Relaxed surfaces of Li3Ga2N3 (P3m1)

Miller indices refer to the conventional cell with roughly a = 6.6 Å, c = 8.1 Å. A slab's termination, or an adsorbate's site, needn't be the most stable one. Unless it was free, the lattice is the bulk crystal's, which may come from another functional.

A (0001) slab (16 Ga, 24 Li and 24 N atoms), relaxed in r2SCAN with the first 28 atoms held:
64
Lattice="6.6134 0 0 -3.3067 5.7273 0 0 0 29.2101" pbc="T T F"
Ga 0 3.818 11.247
Ga 1.64 0.947 11.279
Ga 4.974 0.947 11.279
Ga 3.307 3.834 11.279
Li -1.596 2.897 12.773
Li 1.596 2.897 12.773
Li 0 5.661 12.773
Li 0 0 12.934
N 0 3.818 13.167
N 1.718 0.992 13.309
N 4.895 0.992 13.309
N 3.307 3.743 13.309
Ga 3.307 1.909 14.041
Li 0 1.98 13.968
Li -1.592 4.737 13.968
Li 1.592 4.737 13.968
Li 0 3.818 15.169
Li 1.413 0.816 15.371
Li 5.2 0.816 15.371
Li 3.307 4.096 15.371
N 3.307 1.909 16.081
N 0 1.988 16.12
N -1.585 4.733 16.12
N 1.585 4.733 16.12
Ga -1.584 2.903 16.845
Ga 1.584 2.903 16.845
Ga 0 5.648 16.845
Li 0 0 17.101
Li 0 3.818 7.035
Li 1.483 0.856 7.218
Li 5.131 0.856 7.218
Li 3.307 4.015 7.218
N 0 1.983 7.989
N -1.589 4.736 7.989
N 1.589 4.736 7.989
N 3.307 1.909 8.058
Ga -1.62 2.883 8.711
Ga 1.62 2.883 8.711
Ga 0 5.689 8.711
Li 0 0 8.93
N 3.307 0.011 10.705
N 1.663 2.858 10.705
N 4.951 2.858 10.705
N 0 0 10.924
N 3.307 0.017 18.836
N 1.668 2.855 18.836
N 4.945 2.855 18.836
N 0 0 19.084
Ga 1.642 0.948 19.407
Ga 4.972 0.948 19.407
Ga 0 3.818 19.402
Ga 3.307 3.832 19.407
Li -1.558 2.919 20.928
Li 1.558 2.919 20.928
Li 0 5.617 20.928
Li 0 0 21.125
N 0 3.818 21.36
N 1.715 0.99 21.474
N 4.898 0.99 21.474
N 3.307 3.747 21.474
Ga 3.307 1.909 21.982
Li 0 1.991 22.202
Li -1.582 4.732 22.202
Li 1.582 4.732 22.202

A (11-20) slab (32 Ga, 48 Li and 48 N atoms), relaxed in r2SCAN:
128
Lattice="8.1393 0 0 0 11.4547 0 0 0 27.4166" pbc="T T F"
Li 1.922 8.53 6.661
Li 4.357 10.18 6.939
N 2.532 10.475 6.866
Li 3.64 6.638 6.977
Li 2.606 0.895 7.112
N 8.118 8.746 7.156
N 5.434 6.782 7.256
Ga 6.323 8.377 7.406
Ga 0.794 10.434 7.429
N 2.452 7.494 8.428
Li 1.748 5.617 8.458
Li 4.875 1.846 8.638
N 2.577 2.16 8.596
Ga 0.528 7.585 8.648
Li 3.061 9.63 8.609
Ga 6.112 5.726 8.696
Li 4.41 7.712 8.713
N 5.351 9.529 8.676
N 0.09 0.084 8.795
N 8.024 5.76 8.84
Ga 0.762 1.786 9.026
Ga 3.462 3.77 9.023
N 5.33 3.853 8.991
Li 6.389 11.209 9.042
Li 3.237 6.601 10.139
Li 4.527 10.604 10.109
Li 3.157 0.923 10.219
Li 2.108 8.464 10.225
N 2.525 4.78 10.292
N 5.35 6.758 10.347
Ga 6.116 8.522 10.345
N 5.39 0.981 10.397
N 8.104 2.888 10.42
Ga 0.451 4.873 10.405
N 8.105 8.615 10.393
Ga 0.62 10.485 10.403
Ga 6.128 2.835 10.519
N 2.573 10.402 10.46
Li 1.97 2.979 10.598
Li 4.78 4.968 10.714
Li 2.102 0.06 12.032
Ga 6.106 0.052 12.017
Li 4.409 1.847 11.988
N 2.435 1.904 12.025
Li 2.202 5.737 12.033
Li 4.58 7.326 12.026
Ga 0.552 7.634 12.019
N 2.571 7.684 12.022
Ga 3.297 9.504 12.036
N 5.348 9.541 12.032
N 8.081 11.428 12.044
Ga 0.505 1.88 12.108
Li 3.31 3.747 12.113
N 5.396 3.718 12.111
N 0.185 5.739 12.098
Li 6.385 5.783 12.137
Li 4.66 4.891 13.525
Li 3.247 0.972 13.649
N 5.377 0.974 13.607
N 2.59 10.444 13.637
Li 2.043 2.813 13.656
Ga 6.106 2.796 13.665
N 8.083 2.867 13.744
Ga 0.557 4.776 13.709
N 8.083 8.595 13.673
Ga 0.557 10.504 13.708
N 2.59 4.717 13.78
Li 3.247 6.7 13.768
N 5.377 6.701 13.81
Li 2.043 8.541 13.761
Ga 6.106 8.524 13.752
Li 4.66 10.618 13.891
N 0.185 0.012 15.318
Li 6.385 0.056 15.279
Ga 0.505 7.607 15.309
N 5.396 9.445 15.305
Li 3.31 9.474 15.303
Li 2.202 0.009 15.384
Li 4.58 1.598 15.391
Ga 0.552 1.907 15.398
N 2.571 1.956 15.394
Ga 3.297 3.777 15.381
N 5.348 3.814 15.384
N 8.081 5.701 15.372
Li 2.102 5.788 15.385
Ga 6.106 5.779 15.4
N 2.435 7.631 15.392
Li 4.409 7.575 15.429
Li 4.78 10.695 16.703
Li 1.97 8.706 16.819
Ga 6.128 8.562 16.897
N 8.105 2.888 17.023
N 2.573 4.675 16.956
Ga 0.62 4.757 17.014
N 5.39 6.708 17.019
N 8.104 8.616 16.996
Ga 0.451 10.6 17.012
N 5.35 1.031 17.069
Ga 6.116 2.795 17.071
N 2.525 10.507 17.125
Li 2.108 2.737 17.192
Li 3.157 6.651 17.198
Li 3.237 0.873 17.277
Li 4.527 4.876 17.308
Li 6.389 5.482 18.375
Ga 0.762 7.513 18.39
Ga 3.462 9.497 18.393
N 5.33 9.581 18.426
N 8.024 0.033 18.577
N 0.09 5.811 18.622
Ga 6.112 -0.001 18.72
Li 4.41 1.985 18.703
N 5.351 3.802 18.741
Ga 0.528 1.857 18.769
Li 3.061 3.902 18.807
Li 4.875 7.573 18.779
N 2.577 7.887 18.821
N 2.452 1.767 18.989
Li 1.748 11.345 18.959
Ga 6.323 2.649 20.011
Ga 0.794 4.706 19.987
N 5.434 1.054 20.161
N 8.118 3.018 20.261
Li 2.606 6.622 20.305
Li 3.64 0.911 20.439
Li 4.357 4.452 20.477
N 2.532 4.748 20.551
Li 1.922 2.803 20.756

A (10-11) slab (24 Ga, 36 Li and 36 N atoms), relaxed in r2SCAN with the first 36 atoms held:
96
Lattice="6.6134 0 0 3.3067 9.9524 0 0 0 27.7554" pbc="T T F"
N 4.977 4.965 11.358
N 8.25 4.965 11.358
Li 4.899 8.745 11.714
Li 8.328 8.745 11.714
N 3.307 7.561 12.005
N 6.613 7.634 12.148
Li 4.903 6.708 12.532
Li 8.324 6.708 12.532
Ga 6.613 1.669 12.625
Li 3.307 1.924 12.707
N 1.585 0.55 12.956
N 5.028 0.55 12.956
Li 6.613 9.523 13.046
Li 3.307 9.198 13.157
Ga 1.667 4.363 13.266
Ga 4.946 4.363 13.266
N 6.613 3.334 13.676
N 3.307 3.519 13.83
Li 3.307 7.158 13.969
Ga 6.613 7.176 14.069
N 5.025 6.05 14.398
N 8.202 6.05 14.398
Ga 1.584 0.09 14.87
Ga 5.029 0.09 14.87
Li 6.613 5.003 14.955
Li 3.307 5.172 14.993
N 6.613 8.845 15.243
N 3.307 8.923 15.201
Ga 3.307 2.729 15.589
Ga 6.613 2.694 15.583
Li 4.72 7.635 15.728
Li 8.507 7.635 15.728
N 1.67 1.669 16.041
N 4.943 1.669 16.041
Li 5.021 5.449 16.398
Li 8.205 5.449 16.398
Li 1.651 0.24 6.615
Li 4.962 0.24 6.615
Li 1.736 2.345 6.878
Li 4.877 2.345 6.878
N 3.307 1.117 6.974
N 6.613 1.153 7.234
Li 6.613 5.026 8.146
Ga 3.307 4.762 8.23
Li 6.613 2.809 8.296
N 1.686 3.869 8.322
N 4.927 3.869 8.322
Li 3.307 2.337 8.507
Li 3.307 0.12 8.598
Ga 4.966 7.604 8.828
Ga 8.261 7.604 8.828
Ga 6.613 0.438 8.935
N 3.307 6.603 8.912
N 6.613 6.732 9.117
N 4.882 9.294 9.619
N 8.345 9.294 9.619
Ga 1.685 3.324 10.226
Ga 4.928 3.324 10.226
Li 3.307 8.452 10.353
Li 6.613 8.58 10.351
N 6.613 2.17 10.536
N 3.307 2.294 10.563
Li 1.887 0.956 10.905
Li 4.726 0.956 10.905
Ga 3.307 5.959 10.965
Ga 6.613 5.994 10.959
N 6.613 4.259 16.682
N 3.307 4.307 16.797
Li 1.587 3.414 17.23
Li 5.026 3.414 17.23
Ga 6.613 8.311 17.283
Li 3.307 8.629 17.326
N 5.038 7.205 17.579
N 8.188 7.205 17.579
Li 3.307 6.244 17.726
Li 6.613 5.911 17.821
Ga 1.665 1.11 18.02
Ga 4.948 1.11 18.02
N 3.307 0.079 18.396
N 6.613 0.303 18.562
Ga 3.307 3.906 18.737
Li 6.613 3.893 18.707
N 1.737 2.766 19.153
N 4.877 2.766 19.153
Ga 5.001 6.679 19.542
Ga 8.225 6.679 19.542
N 3.307 5.578 19.734
Li 6.613 1.958 19.779
N 6.613 5.571 19.826
Li 3.307 1.808 19.925
Ga 3.307 9.034 20.013
Ga 6.613 8.966 20.078
Li 1.514 4.408 20.476
Li 5.1 4.408 20.476
N 4.944 8.346 20.566
N 8.282 8.346 20.566

A (10-12) slab (32 Ga, 48 Li and 48 N atoms), relaxed in r2SCAN with the first 61 atoms held:
128
Lattice="6.6134 0 0 0 14.052 0 0 0 26.0714" pbc="T T F"
Li 0 8.211 10.433
Ga 0 3.496 10.484
Ga 3.307 3.464 10.467
N 1.718 7.024 10.468
N 4.895 7.024 10.468
Ga 3.307 8.195 10.533
N 1.637 2.345 10.557
N 4.977 2.345 10.557
Li 3.307 5.851 10.644
N 1.585 11.702 10.593
N 5.028 11.702 10.593
Li 0 5.998 10.737
Ga 0 12.867 10.654
Li 3.307 13.08 10.816
N 3.307 4.577 12.033
N 0 0.035 12.199
Ga 1.667 1.142 12.157
Ga 4.946 1.142 12.157
Li 1.711 3.597 12.245
Li 4.903 3.597 12.245
N 0 4.598 12.192
Li 1.715 5.79 12.153
Li 4.899 5.79 12.153
N 3.307 9.377 12.196
N 0 9.464 12.183
Ga 1.584 10.63 12.244
Ga 5.029 10.63 12.244
Li 1.413 8.074 12.251
Li 5.2 8.074 12.251
N 3.307 0.158 12.407
Li 3.307 5.736 13.665
Li 0 6.079 13.668
N 1.588 2.355 13.786
N 5.025 2.355 13.786
Li 3.307 3.542 13.75
Ga 0 12.848 13.785
Ga 3.307 12.879 13.801
Ga 0 3.527 13.851
N 1.722 7.033 13.91
N 4.892 7.033 13.91
N 1.67 11.729 13.875
N 4.943 11.729 13.875
Li 0 1.182 13.961
Ga 3.307 8.199 13.971
Li 3.307 1.329 14.054
Li 0 8.412 14.134
N 0 13.96 15.35
Li 1.592 1.121 15.471
Li 5.021 1.121 15.471
N 0 4.708 15.514
N 3.307 4.796 15.5
N 3.307 9.418 15.517
Ga 1.64 10.525 15.474
Ga 4.974 10.525 15.474
N 3.307 13.981 15.509
Li 1.894 3.406 15.568
Li 4.72 3.406 15.568
Ga 1.722 5.962 15.561
Ga 4.891 5.962 15.561
Li 1.596 12.98 15.563
Li 5.017 12.98 15.563
Li 3.307 11.119 6.344
Li 0 1.6 6.628
Li 0 10.571 6.711
Li 3.307 1.154 6.788
N 1.633 11.936 7.057
N 4.98 11.936 7.057
N 1.703 2.356 7.309
N 4.911 2.356 7.309
N 1.663 6.918 7.267
N 4.95 6.918 7.267
Ga 0 7.793 7.285
Ga 0 12.769 7.329
Li 3.307 12.964 7.258
Ga 3.307 7.792 7.424
Ga 3.307 3.316 7.568
Li 0 3.585 7.566
N 0 9.312 8.394
Li 1.695 10.47 8.375
Li 4.919 10.47 8.375
Ga 1.631 5.772 8.832
Ga 4.982 5.772 8.832
N 3.307 9.208 8.774
N 0 0.019 8.913
N 3.307 0.11 8.85
Ga 1.692 1.22 8.907
Ga 4.921 1.22 8.907
N 3.307 4.705 8.901
Li 1.569 8.344 8.93
Li 5.045 8.344 8.93
Li 1.903 12.75 8.953
Li 4.711 12.75 8.953
N 0 4.808 9.084
Li 0 10.474 10.146
Li 3.307 10.76 10.222
N 0 9.575 15.744
Li 0 1.116 16.865
Li 3.307 1.426 16.873
Li 0 12.896 17.102
N 1.575 2.384 17.208
N 5.039 2.384 17.208
N 1.632 7.068 17.167
N 4.982 7.068 17.167
N 1.72 11.776 17.216
N 4.893 11.776 17.216
Ga 3.307 12.901 17.163
Ga 0 3.594 17.311
Ga 3.307 8.134 17.258
Ga 0 8.235 17.258
Li 3.307 10.532 17.382
Li 0 10.685 17.436
Li 3.307 3.677 17.597
Ga 1.69 5.645 18.509
Ga 4.923 5.645 18.509
Ga 1.619 1.191 18.643
Ga 4.994 1.191 18.643
N 3.307 0.189 18.722
N 0 4.834 18.735
N 3.307 9.203 18.81
Li 1.677 10.25 18.81
Li 4.936 10.25 18.81
N 0 0.177 18.861
N 0 9.245 18.884
Li 1.488 12.814 19.018
Li 5.125 12.814 19.018
N 3.307 4.995 19.06
Li 1.664 8.288 19.466
Li 4.95 8.288 19.466
